Relaxed crystal structures

TiSnO2 (R-3m), relaxed in r2SCAN+U+rVV10:
{"group": "R-3m", "cell": {"a": 3.076, "c": 42.642}, "sites": [["Ti", "6c", 0, 0, 0.0502], ["Sn", "6c", 0, 0, 0.4632], ["O", "6c", 0, 0, 0.303], ["O", "6c", 0, 0, 0.4082]]}

TiSnO2 (P2/m), relaxed in r2SCAN+U+rVV10:
{"group": "P2/m", "cell": {"a": 6.459, "b": 2.973, "c": 61.444, "beta": 88.44}, "sites": [["Ti", "2m", 0.2432, 0, 0.0267], ["Ti", "2n", 0.7433, 0.5, 0.026], ["O", "2m", 0.5478, 0, 0.0263], ["O", "2m", 0.9388, 0, 0.0263], ["O", "2n", 0.2485, 0.5, 0.0059], ["O", "2n", 0.2379, 0.5, 0.0472], ["Ti", "2m", 0.7298, 0, 0.0787], ["Ti", "2n", 0.2296, 0.5, 0.0795], ["O", "2m", 0.0343, 0, 0.0793], ["O", "2m", 0.4251, 0, 0.0792], ["O", "2n", 0.7351, 0.5, 0.0583], ["O", "2n", 0.7245, 0.5, 0.0995], ["Ti", "2m", 0.2161, 0, 0.1324], ["Ti", "2n", 0.7164, 0.5, 0.1312], ["O", "2m", 0.5205, 0, 0.1317], ["O", "2m", 0.912, 0, 0.1317], ["O", "2n", 0.2215, 0.5, 0.1116], ["O", "2n", 0.2107, 0.5, 0.1531], ["Ti", "2m", 0.7029, 0, 0.1835], ["Ti", "2n", 0.2024, 0.5, 0.1855], ["O", "2m", 0.0064, 0, 0.1854], ["O", "2m", 0.3986, 0, 0.1854], ["O", "2n", 0.7082, 0.5, 0.1634], ["O", "2n", 0.6971, 0.5, 0.2061], ["Ti", "2m", 0.1888, 0, 0.239], ["Ti", "2n", 0.6897, 0.5, 0.2353], ["O", "2m", 0.4978, 0, 0.2404], ["O", "2m", 0.8788, 0, 0.2404], ["O", "2n", 0.1942, 0.5, 0.2177], ["O", "2n", 0.1834, 0.5, 0.2589], ["Sn", "2n", 0.1719, 0.5, 0.2946], ["Sn", "2n", 0.6721, 0.5, 0.2972], ["Sn", "2n", 0.4107, 0.5, 0.3411], ["Sn", "2n", 0.9112, 0.5, 0.3411], ["Sn", "2n", 0.152, 0.5, 0.3869], ["Sn", "2n", 0.6532, 0.5, 0.3864], ["Sn", "2n", 0.3918, 0.5, 0.4317], ["Sn", "2n", 0.8928, 0.5, 0.432], ["Sn", "2n", 0.1292, 0.5, 0.4775], ["Sn", "2n", 0.6276, 0.5, 0.4768]]}

Sn (P6/mmm), no spin, relaxed in r2SCAN+U+rVV10:
{"group": "P6/mmm", "cell": {"a": 3.222, "c": 3.007}, "sites": [["Sn", "1a", 0, 0, 0]]}

TiSnO2 (P21), relaxed in r2SCAN+U+rVV10:
{"group": "P2_1", "cell": {"a": 4.598, "b": 4.582, "c": 62.276, "beta": 90.13}, "sites": [["Ti", "2a", 0.2503, 0.4884, 0.0124], ["O", "2a", 0.5556, 0.185, 0.0118], ["O", "2a", 0.9451, 0.7924, 0.0118], ["Ti", "2a", 0.7509, -0.0115, 0.0352], ["O", "2a", 0.0563, 0.2924, 0.0357], ["O", "2a", 0.4459, 0.6851, 0.0357], ["Ti", "2a", 0.2517, 0.4887, 0.06], ["O", "2a", 0.5571, 0.1851, 0.0594], ["O", "2a", 0.9466, 0.7924, 0.0594], ["Ti", "2a", 0.753, -0.0106, 0.0826], ["O", "2a", 0.0578, 0.2924, 0.0833], ["O", "2a", 0.4475, 0.6852, 0.0833], ["Ti", "2a", 0.2542, 0.49, 0.1079], ["O", "2a", 0.5586, 0.1852, 0.107], ["O", "2a", 0.9483, 0.7925, 0.107], ["Ti", "2a", 0.755, -0.0101, 0.1298], ["O", "2a", 0.059, 0.2922, 0.131], ["O", "2a", 0.4496, 0.685, 0.131], ["Ti", "2a", 0.2567, 0.4868, 0.1561], ["O", "2a", 0.5595, 0.1843, 0.1546], ["O", "2a", 0.9507, 0.7923, 0.1545], ["Ti", "2a", 0.7526, -0.0191, 0.1767], ["O", "2a", 0.058, 0.2934, 0.1789], ["O", "2a", 0.4515, 0.685, 0.1786], ["Ti", "2a", 0.2373, 0.4849, 0.2048], ["O", "2a", 0.5543, 0.1857, 0.2021], ["O", "2a", 0.952, 0.793, 0.2021], ["Ti", "2a", 0.7481, 0, 0.2232], ["O", "2a", 0.048, 0.2797, 0.2258], ["O", "2a", 0.4653, 0.6953, 0.2266], ["Sn", "2a", 0.4997, 0.437, 0.2556], ["Sn", "2a", 0.0051, 0.7167, 0.2745], ["Sn", "2a", -0.0083, 1.2117, 0.3021], ["Sn", "2a", 0.4922, 1.1829, 0.3285], ["Sn", "2a", 0.4959, 0.6831, 0.3549], ["Sn", "2a", -0.0033, 0.6903, 0.3812], ["Sn", "2a", -0.0032, 1.1902, 0.4077], ["Sn", "2a", 0.4976, 1.1891, 0.434], ["Sn", "2a", 0.4987, 0.6891, 0.4604], ["Sn", "2a", -0.0005, 0.6895, 0.4868]]}

TiSnO2 (Cmc21), relaxed in r2SCAN+U+rVV10:
{"group": "Cmc2_1", "cell": {"a": 2.974, "b": 175.349, "c": 4.575}, "sites": [["Ti", "4a", 0, 0.1263, 0], ["Ti", "4a", 0, 0.152, 0.0064], ["Ti", "4a", 0, 0.1781, 0.0061], ["Ti", "4a", 0, 0.2043, 0.0057], ["Ti", "4a", 0, 0.2304, 0.0056], ["Ti", "4a", 0, 0.2565, 0.0056], ["Ti", "4a", 0, 0.2827, 0.0057], ["Ti", "4a", 0, 0.3088, 0.006], ["Ti", "4a", 0, 0.3349, 0.007], ["Ti", "4a", 0, 0.361, 0.0057], ["Sn", "4a", 0, 0.3895, 0.0453], ["Sn", "4a", 0, 0.4012, 0.514], ["Sn", "4a", 0, 0.4127, 0.0303], ["Sn", "4a", 0, 0.4245, 0.517], ["Sn", "4a", 0, 0.4359, 0.0232], ["Sn", "4a", 0, 0.4477, 0.5196], ["Sn", "4a", 0, 0.4593, 0.0204], ["Sn", "4a", 0, 0.4709, 0.5201], ["Sn", "4a", 0, 0.4826, 0.0202], ["Sn", "4a", 0, 0.4942, 0.5204], ["O", "4a", 0, 0.1337, 0.7276], ["O", "4a", 0, 0.1437, 0.296], ["O", "4a", 0, 0.16, 0.7018], ["O", "4a", 0, 0.1701, 0.3071], ["O", "4a", 0, 0.1861, 0.7011], ["O", "4a", 0, 0.1963, 0.3091], ["O", "4a", 0, 0.2122, 0.7013], ["O", "4a", 0, 0.2224, 0.3095], ["O", "4a", 0, 0.2384, 0.7013], ["O", "4a", 0, 0.2486, 0.3096], ["O", "4a", 0, 0.2645, 0.7013], ["O", "4a", 0, 0.2747, 0.3095], ["O", "4a", 0, 0.2906, 0.7012], ["O", "4a", 0, 0.3008, 0.3092], ["O", "4a", 0, 0.3168, 0.7011], ["O", "4a", 0, 0.327, 0.3079], ["O", "4a", 0, 0.343, 0.7035], ["O", "4a", 0, 0.3531, 0.3044], ["O", "4a", 0, 0.37, 0.7441], ["O", "4a", 0, 0.3799, 0.3643]]}

TiSnO2 (P21/m), relaxed in r2SCAN+U+rVV10:
{"group": "P2_1/m", "cell": {"a": 3.812, "b": 3.756, "c": 85.051, "beta": 90.26}, "sites": [["Ti", "2e", 0.0013, 0.25, 0.0142], ["Ti", "2e", 0.0121, 0.25, 0.1265], ["Ti", "2e", 0.026, 0.25, 0.2385], ["Ti", "2e", 0.4824, 0.25, 0.8175], ["Ti", "2e", 0.4933, 0.25, 0.9297], ["Ti", "2e", 0.5041, 0.25, 0.0419], ["Ti", "2e", 0.5149, 0.25, 0.1542], ["Ti", "2e", 0.5318, 0.25, 0.2658], ["Ti", "2e", 0.9798, 0.25, 0.7898], ["Ti", "2e", 0.9906, 0.25, 0.9019], ["Sn", "2e", 0.7345, 0.25, 0.7027], ["Sn", "2e", 0.7357, 0.25, 0.3173], ["Sn", "2e", 0.7376, 0.25, 0.3595], ["Sn", "2e", 0.7411, 0.25, 0.403], ["Sn", "2e", 0.7432, 0.25, 0.4462], ["Sn", "2e", 0.7471, 0.25, 0.489], ["Sn", "2e", 0.755, 0.25, 0.5323], ["Sn", "2e", 0.7562, 0.25, 0.5758], ["Sn", "2e", 0.764, 0.25, 0.6183], ["Sn", "2e", 0.7651, 0.25, 0.6619], ["O", "2e", 0.0036, 0.25, 0.0374], ["O", "2e", 0.0099, 0.25, 0.103], ["O", "2e", 0.0144, 0.25, 0.1497], ["O", "2e", 0.0201, 0.25, 0.2154], ["O", "2e", 0.0271, 0.25, 0.2621], ["O", "2e", 0.4723, 0.25, 0.7276], ["O", "2e", 0.4801, 0.25, 0.7941], ["O", "2e", 0.4847, 0.25, 0.8408], ["O", "2e", 0.491, 0.25, 0.9065], ["O", "2e", 0.4955, 0.25, 0.9531], ["O", "2e", 0.5018, 0.25, 0.0188], ["O", "2e", 0.5062, 0.25, 0.0655], ["O", "2e", 0.5126, 0.25, 0.1311], ["O", "2e", 0.5171, 0.25, 0.1778], ["O", "2e", 0.526, 0.25, 0.2436], ["O", "2e", 0.9743, 0.25, 0.7659], ["O", "2e", 0.9819, 0.25, 0.8127], ["O", "2e", 0.9884, 0.25, 0.8784], ["O", "2e", 0.9929, 0.25, 0.925], ["O", "2e", 0.9992, 0.25, 0.9907]]}

TiO2 (I41/amd), no spin, relaxed in r2SCAN+U+rVV10:
{"group": "I4_1/amd", "origin": 1, "cell": {"a": 3.781, "c": 9.559}, "sites": [["Ti", "4a", 0, 0, 0], ["O", "8e", 0, 0, 0.2076]]}

TiSnO2 (P21), relaxed in r2SCAN+U+rVV10:
{"group": "P2_1", "cell": {"a": 4.591, "b": 4.594, "c": 62.95, "beta": 90}, "sites": [["Ti", "2a", 0.25, 0.5278, 0.0124], ["O", "2a", 0.5543, 0.223, 0.0117], ["O", "2a", 0.9456, 0.8322, 0.0117], ["Ti", "2a", 0.7498, 0.0277, 0.0346], ["O", "2a", 0.0542, 0.3322, 0.0354], ["O", "2a", 0.4457, 0.723, 0.0354], ["Ti", "2a", 0.2497, 0.5274, 0.0596], ["O", "2a", 0.5543, 0.2229, 0.0587], ["O", "2a", 0.9456, 0.8322, 0.0587], ["Ti", "2a", 0.7494, 0.0269, 0.0815], ["O", "2a", 0.0541, 0.332, 0.0825], ["O", "2a", 0.4458, 0.7231, 0.0825], ["Ti", "2a", 0.2497, 0.5264, 0.107], ["O", "2a", 0.5542, 0.223, 0.1058], ["O", "2a", 0.9458, 0.8321, 0.1058], ["Ti", "2a", 0.7516, 0.0283, 0.1281], ["O", "2a", 0.0534, 0.3321, 0.1296], ["O", "2a", 0.4461, 0.7237, 0.1297], ["Ti", "2a", 0.2517, 0.5333, 0.1549], ["O", "2a", 0.5533, 0.2241, 0.1528], ["O", "2a", 0.9465, 0.8332, 0.1528], ["Ti", "2a", 0.7516, 0.0354, 0.1744], ["O", "2a", 0.0537, 0.3311, 0.1769], ["O", "2a", 0.4501, 0.7224, 0.1771], ["Ti", "2a", 0.2588, 0.5226, 0.2038], ["O", "2a", 0.5516, 0.2206, 0.2002], ["O", "2a", 0.9568, 0.8275, 0.1994], ["Ti", "2a", 0.7517, 0, 0.2199], ["O", "2a", 0.0289, 0.3316, 0.2245], ["O", "2a", 0.4602, 0.7309, 0.2241], ["Sn", "2a", 0.5347, 0.4316, 0.2774], ["Sn", "2a", 0.0389, 0.1797, 0.2576], ["Sn", "2a", 0.4963, -0.0723, 0.3045], ["Sn", "2a", -0.0035, -0.1178, 0.3305], ["Sn", "2a", 0.0019, 0.3827, 0.3566], ["Sn", "2a", 0.5019, 0.3925, 0.3826], ["Sn", "2a", 0.5002, -0.1075, 0.4087], ["Sn", "2a", 0.0002, -0.109, 0.4348], ["Sn", "2a", 0.0002, 0.391, 0.4609], ["Sn", "2a", 0.5002, 0.3916, 0.487]]}

TiSnO2 (P21), no spin, relaxed in r2SCAN+U+rVV10:
{"group": "P2_1", "cell": {"a": 4.554, "b": 4.536, "c": 23.944, "beta": 90.1}, "sites": [["Ti", "2a", 0.2506, 0.5059, 0.0379], ["O", "2a", 0.5541, 0.2032, 0.0302], ["O", "2a", 0.9465, 0.8075, 0.0302], ["Ti", "2a", 0.7497, 0.0042, 0.0868], ["O", "2a", 0.0538, 0.307, 0.0952], ["O", "2a", 0.4478, 0.7037, 0.0948], ["Ti", "2a", 0.2466, 0.5, 0.1656], ["O", "2a", 0.55, 0.2027, 0.1553], ["O", "2a", 0.9479, 0.8031, 0.1552], ["Ti", "2a", 0.7516, 0.0047, 0.2089], ["O", "2a", 0.0434, 0.2965, 0.2175], ["O", "2a", 0.4562, 0.7093, 0.2234], ["Sn", "2a", 0.3994, 0.6182, 0.315], ["Sn", "2a", -0.1065, 0.1078, 0.3305], ["Sn", "2a", 0.5978, -0.0176, 0.4364], ["Sn", "2a", 0.1099, 0.5042, 0.4506]]}

TiSnO2 (P2/m), relaxed in r2SCAN+U+rVV10:
{"group": "P2/m", "cell": {"a": 6.455, "b": 2.967, "c": 37.411, "beta": 91.83}, "sites": [["Ti", "2m", 0.2105, 0, 0.2868], ["Ti", "2m", 0.2422, 0, 0.4581], ["Ti", "2m", 0.2745, 0, 0.6319], ["Ti", "2n", 0.2262, 0.5, 0.372], ["Ti", "2n", 0.2583, 0.5, 0.5446], ["Ti", "2n", 0.2907, 0.5, 0.7198], ["Sn", "2m", 0.1395, 0, 0.0376], ["Sn", "2m", -0.1028, 0, 0.1118], ["Sn", "2m", 0.329, 0, 0.811], ["Sn", "2m", 0.1763, 0, 0.1845], ["Sn", "2m", 0.3614, 0, 0.9631], ["Sn", "2m", 0.6019, 0, 0.8878], ["O", "2m", 0.2194, 0, 0.3347], ["O", "2m", 0.2323, 0, 0.405], ["O", "2m", 0.252, 0, 0.5104], ["O", "2m", 0.2844, 0, 0.6846], ["O", "2m", 0.2645, 0, 0.5786], ["O", "2m", 0.2973, 0, 0.7525], ["O", "2n", 0.0782, 0.5, 0.6315], ["O", "2n", 0.0463, 0.5, 0.4571], ["O", "2n", 0.0182, 0.5, 0.2783], ["O", "2n", 0.3993, 0.5, 0.2782], ["O", "2n", 0.4378, 0.5, 0.457], ["O", "2n", 0.4706, 0.5, 0.6315]]}
